Relaxed point defects in AlGaAsP (R3m)

Each is one defect in a periodic cell, named by the atoms that it adds and removes. Nearby atoms may have rearranged, and its site needn't be the most stable one. Unless it was free, the lattice is the bulk crystal's, which may come from another functional.

Al in place of one As atom (Al13As11Ga12P12, charge -1, atomic moments summing to 0.5 μB), relaxed in r2SCAN:
48
Lattice="-7.8764 2.2737 -6.4331 -1.9691 -7.958 -6.4331 -9.8455 1.1369 6.4331" pbc="T T T"
Ga -9.751 -3.397 -9.8
As -11.757 -4.543 -8.869
Al -7.889 -4.554 -8.802
Al -15.76 -4.577 -6.456
Al -3.968 -4.55 -6.452
Al -5.923 -1.165 -6.452
Al -11.789 -4.561 -6.416
Al -9.835 -1.142 -6.438
Al -7.883 2.267 -6.425
Al -7.869 -4.547 -6.33
P -15.756 -2.277 -5.786
P -13.78 -5.687 -5.691
P -11.817 -2.274 -5.695
P -9.851 1.133 -5.673
P -9.85 -5.689 -5.602
P -5.887 -5.7 -5.624
P -7.879 -2.253 -5.625
Ga -15.767 -2.285 -3.444
Ga -5.846 1.212 -3.367
Ga -13.802 -5.705 -3.314
Ga -9.862 -5.694 -3.259
Ga -5.855 -5.711 -3.277
Ga -11.826 -2.273 -3.329
Ga -3.928 -2.27 -3.321
Ga -7.868 -2.217 -3.278
Ga -13.79 1.124 -3.329
Ga -9.83 1.144 -3.299
As -7.865 -6.843 -2.465
As -13.823 -3.41 -2.488
As -9.856 -3.389 -2.466
As -5.901 -3.41 -2.474
As -1.994 -3.412 -2.468
As -15.77 -0.038 -2.488
As -11.818 -0.003 -2.458
As -3.952 -0.024 -2.47
As -7.841 0.046 -2.436
Al -9.875 -3.405 -0.024
Al -5.898 -3.407 -0.033
Al -11.819 -0.005 0
Al -7.873 0.026 0.017
Al -3.937 0.009 -0.007
P -11.845 -4.534 0.693
P -13.787 -1.14 0.733
P -9.844 -1.135 0.742
P -5.907 -1.141 0.738
P -15.753 2.238 0.693
Ga -9.87 -1.147 3.119
As -9.87 1.12 3.992

As in place of one Ga atom (Al25As26Ga24P25, charge +2), relaxed in r2SCAN:
100
Lattice="-9.8455 -5.6843 6.4331 0 11.3686 6.4331 -9.8455 5.6843 -6.4331" pbc="T T T"
Al -9.848 5.682 -6.416
Ga -11.821 4.544 -3.31
Ga -7.87 4.545 -3.31
Ga -9.846 7.965 -3.309
As -13.785 3.41 -2.444
As -9.845 3.431 -2.431
As -5.908 3.409 -2.443
As -11.799 6.812 -2.434
As -7.891 6.813 -2.435
As -9.847 10.232 -2.445
Al -15.763 -0.004 0.014
Al -3.931 -0.005 0.014
Al -17.728 3.4 0.014
Al -13.803 3.398 0.007
Al -9.846 3.354 0.018
Al -5.89 3.399 0.009
Al -1.965 3.4 0.013
Al -11.863 6.849 0.015
Al -7.829 6.848 0.014
Al -9.845 10.253 0.006
Al -11.815 13.648 0.013
Al -7.882 13.65 0.013
P -11.825 2.259 0.742
P -7.867 2.257 0.741
P -13.799 5.68 0.741
P -5.893 5.682 0.742
P -11.823 9.111 0.738
P -7.87 9.11 0.74
P -15.761 2.267 0.764
P -3.931 2.266 0.764
P -9.846 5.684 0.796
P -9.848 12.516 0.764
Ga -9.845 -1.177 3.118
Ga -13.779 -1.145 3.121
Ga -5.915 -1.146 3.119
Ga -11.791 2.205 3.089
Ga -7.899 2.202 3.088
Ga -15.758 2.27 3.128
Ga -3.932 2.267 3.128
Ga -17.724 5.688 3.123
Ga -13.824 5.73 3.089
Ga -5.869 5.727 3.09
Ga -1.971 5.686 3.121
Ga -15.782 9.11 3.118
Ga -11.883 9.114 3.086
Ga -7.816 9.111 3.088
Ga -3.913 9.107 3.12
Ga -13.795 12.503 3.118
Ga -9.848 12.516 3.127
Ga -5.902 12.503 3.119
As -9.845 5.688 3.163
As -11.818 -2.28 3.987
As -7.873 -2.28 3.989
As -13.783 1.145 3.985
As -9.846 1.102 3.993
As -5.907 1.143 3.987
As -15.743 4.542 3.983
As -11.848 4.519 3.978
As -7.845 4.515 3.98
As -3.95 4.539 3.984
As -17.724 7.954 3.987
As -13.805 7.969 3.99
As -9.85 8.007 3.978
As -5.891 7.967 3.989
As -1.97 7.952 3.989
As -15.754 11.369 3.989
As -11.808 11.368 3.986
As -7.888 11.367 3.986
As -3.942 11.369 3.988
Al -13.762 1.138 6.44
Al -5.931 1.138 6.441
Al -15.738 4.563 6.436
Al -3.958 4.563 6.437
Al -11.824 11.345 6.439
Al -7.872 11.343 6.439
Al -9.847 1.116 6.459
Al -11.793 4.556 6.497
Al -7.905 4.556 6.497
Al -9.849 7.928 6.495
Al -13.8 7.963 6.456
Al -5.9 7.962 6.453
P -9.847 -3.416 7.194
P -11.816 -0.011 7.189
P -7.877 -0.011 7.19
P -13.775 3.414 7.173
P -9.849 3.394 7.197
P -5.922 3.414 7.172
P -15.761 6.824 7.188
P -11.828 6.823 7.194
P -7.871 6.823 7.195
P -3.937 6.824 7.187
P -17.726 10.232 7.194
P -13.792 10.233 7.189
P -9.849 10.216 7.172
P -5.903 10.231 7.188
P -1.969 10.231 7.194
Ga -9.849 3.406 9.575
Ga -11.817 6.816 9.573
Ga -7.881 6.815 9.573
As -9.849 5.68 10.421

P in place of one Ga atom (Al25As25Ga24P26, charge +2), relaxed in r2SCAN:
100
Lattice="-9.8455 -5.6843 6.4331 0 11.3686 6.4331 -9.8455 5.6843 -6.4331" pbc="T T T"
Al -9.845 5.684 -6.419
Ga -11.818 4.546 -3.307
Ga -7.869 4.545 -3.307
Ga -9.845 7.966 -3.307
As -13.784 3.409 -2.447
As -9.844 3.439 -2.417
As -5.903 3.408 -2.447
As -11.793 6.81 -2.42
As -7.895 6.81 -2.424
As -9.845 10.236 -2.448
Al -15.762 -0.003 0.012
Al -3.927 -0.004 0.011
Al -17.727 3.401 0.012
Al -13.804 3.396 0.005
Al -9.843 3.361 0.036
Al -5.885 3.398 0.006
Al -1.962 3.4 0.011
Al -11.855 6.848 0.033
Al -7.832 6.847 0.03
Al -9.843 10.257 0.004
Al -11.812 13.651 0.011
Al -7.88 13.652 0.011
P -11.824 2.256 0.734
P -7.863 2.254 0.734
P -13.8 5.682 0.732
P -5.889 5.683 0.734
P -11.823 9.116 0.731
P -7.866 9.113 0.732
P -15.763 2.266 0.768
P -3.926 2.265 0.768
P -9.846 12.52 0.768
P -9.843 5.685 0.892
Ga -9.844 -1.181 3.105
Ga -13.772 -1.138 3.119
Ga -5.915 -1.14 3.116
Ga -11.778 2.224 3.08
Ga -7.908 2.221 3.08
Ga -15.76 2.269 3.134
Ga -3.927 2.267 3.134
Ga -17.714 5.689 3.121
Ga -13.8 5.735 3.078
P -9.846 5.685 3.14
Ga -5.891 5.731 3.081
Ga -1.975 5.687 3.118
Ga -15.786 9.113 3.106
Ga -11.871 9.094 3.076
Ga -7.825 9.091 3.08
Ga -3.906 9.112 3.106
Ga -13.789 12.498 3.116
Ga -9.846 12.522 3.134
Ga -5.903 12.497 3.116
As -11.766 4.568 3.938
As -7.924 4.565 3.938
As -9.848 7.908 3.936
As -11.815 -2.279 3.984
As -7.873 -2.279 3.984
As -9.844 1.1 3.983
As -13.772 1.159 3.979
As -5.915 1.156 3.98
As -15.723 4.546 3.977
As -3.965 4.544 3.978
As -17.723 7.956 3.985
As -13.807 7.973 3.981
As -5.885 7.972 3.979
As -1.969 7.953 3.985
As -15.752 11.37 3.985
As -11.8 11.352 3.979
As -7.892 11.351 3.979
As -3.94 11.369 3.984
Al -13.758 1.143 6.433
Al -5.933 1.143 6.433
Al -15.732 4.565 6.429
Al -3.961 4.565 6.43
Al -13.8 7.966 6.449
Al -5.894 7.964 6.447
Al -11.82 11.34 6.432
Al -7.871 11.338 6.431
Al -9.845 1.114 6.452
Al -11.777 4.565 6.475
Al -7.917 4.565 6.473
Al -9.847 7.911 6.471
P -9.844 -3.415 7.195
P -11.815 -0.01 7.185
P -7.874 -0.01 7.187
P -13.762 3.422 7.156
P -9.847 3.393 7.19
P -5.932 3.422 7.156
P -15.76 6.824 7.183
P -11.828 6.825 7.187
P -7.867 6.825 7.188
P -3.933 6.825 7.184
P -17.725 10.234 7.195
P -13.789 10.235 7.186
P -9.846 10.203 7.155
P -5.9 10.233 7.184
P -1.964 10.233 7.195
Ga -9.847 3.407 9.569
Ga -11.816 6.817 9.567
Ga -7.877 6.817 9.567
As -9.846 5.681 10.415

Ga in place of one As atom (Al25As24Ga26P25, charge -2), relaxed in r2SCAN:
100
Lattice="-9.8455 -5.6843 6.4331 0 11.3686 6.4331 -9.8455 5.6843 -6.4331" pbc="T T T"
Ga -11.835 4.537 -3.302
Ga -7.852 4.537 -3.296
Ga -9.844 7.987 -3.292
As -13.797 3.402 -2.434
As -9.845 3.415 -2.442
As -5.891 3.399 -2.436
As -11.811 6.82 -2.442
As -7.876 6.822 -2.44
As -9.846 10.256 -2.434
Al -13.797 3.4 0.015
Al -9.845 3.401 0.009
Al -5.892 3.398 0.014
Al -11.821 6.824 0.009
Al -7.871 6.822 0.011
Al -9.847 10.249 0.014
P -9.847 5.683 0.748
P -15.763 2.265 0.756
P -11.818 2.264 0.755
P -7.873 2.263 0.753
P -3.925 2.268 0.756
P -13.792 5.683 0.754
P -5.899 5.681 0.753
P -11.82 9.101 0.753
P -7.874 9.101 0.754
P -9.842 12.519 0.755
Ga -9.846 -1.182 3.136
Ga -13.765 -1.136 3.132
Ga -5.925 -1.135 3.132
Ga -15.752 2.273 3.124
Ga -11.811 2.265 3.128
Ga -7.88 2.265 3.126
Ga -3.938 2.269 3.124
Ga -17.709 5.699 3.129
Ga -13.786 5.686 3.127
Ga -9.847 5.68 3.118
Ga -5.905 5.684 3.126
Ga -1.982 5.7 3.129
Ga -15.784 9.111 3.135
Ga -11.82 9.093 3.126
Ga -7.873 9.093 3.126
Ga -3.908 9.113 3.128
Ga -13.78 12.493 3.126
Ga -9.848 12.511 3.122
Ga -5.909 12.49 3.127
As -11.834 -2.299 3.963
As -7.857 -2.299 3.964
As -13.79 1.14 3.982
As -9.844 1.107 3.966
As -5.901 1.14 3.985
As -15.752 4.537 3.982
As -11.815 4.543 3.977
As -7.877 4.543 3.974
As -3.94 4.536 3.98
As -17.748 7.954 3.961
As -13.801 7.966 3.967
As -9.847 7.954 3.977
As -5.886 7.967 3.963
As -1.948 7.954 3.967
As -15.744 11.391 3.965
As -11.803 11.369 3.986
As -7.89 11.37 3.982
As -3.946 11.39 3.97
Al -11.794 -2.287 6.419
Al -7.891 -2.283 6.42
Al -13.769 1.138 6.442
Al -9.847 1.137 6.425
Al -5.92 1.144 6.444
Al -15.744 4.556 6.442
Al -11.8 4.554 6.441
Al -7.896 4.556 6.438
Al -3.952 4.553 6.439
Al -9.846 7.931 6.442
Al -17.721 7.981 6.416
Al -13.783 7.953 6.426
Al -5.913 7.953 6.423
Al -1.969 7.975 6.423
Al -15.762 11.357 6.421
Al -11.814 11.351 6.445
Al -7.878 11.35 6.442
Al -3.926 11.358 6.426
P -9.846 3.386 7.149
P -9.841 -3.404 7.229
P -11.81 -0.014 7.187
P -7.88 -0.008 7.186
P -13.778 3.413 7.181
P -5.92 3.418 7.188
P -15.763 6.83 7.185
P -11.837 6.829 7.154
P -7.857 6.829 7.158
P -3.934 6.827 7.183
P -17.712 10.232 7.225
P -13.79 10.228 7.189
P -9.845 10.213 7.189
P -5.902 10.229 7.187
P -1.971 10.231 7.219
Ga -9.851 3.529 9.55
Ga -11.728 6.751 9.555
Ga -7.968 6.752 9.556
Ga -9.847 5.689 10.473
Al -9.841 5.687 12.858
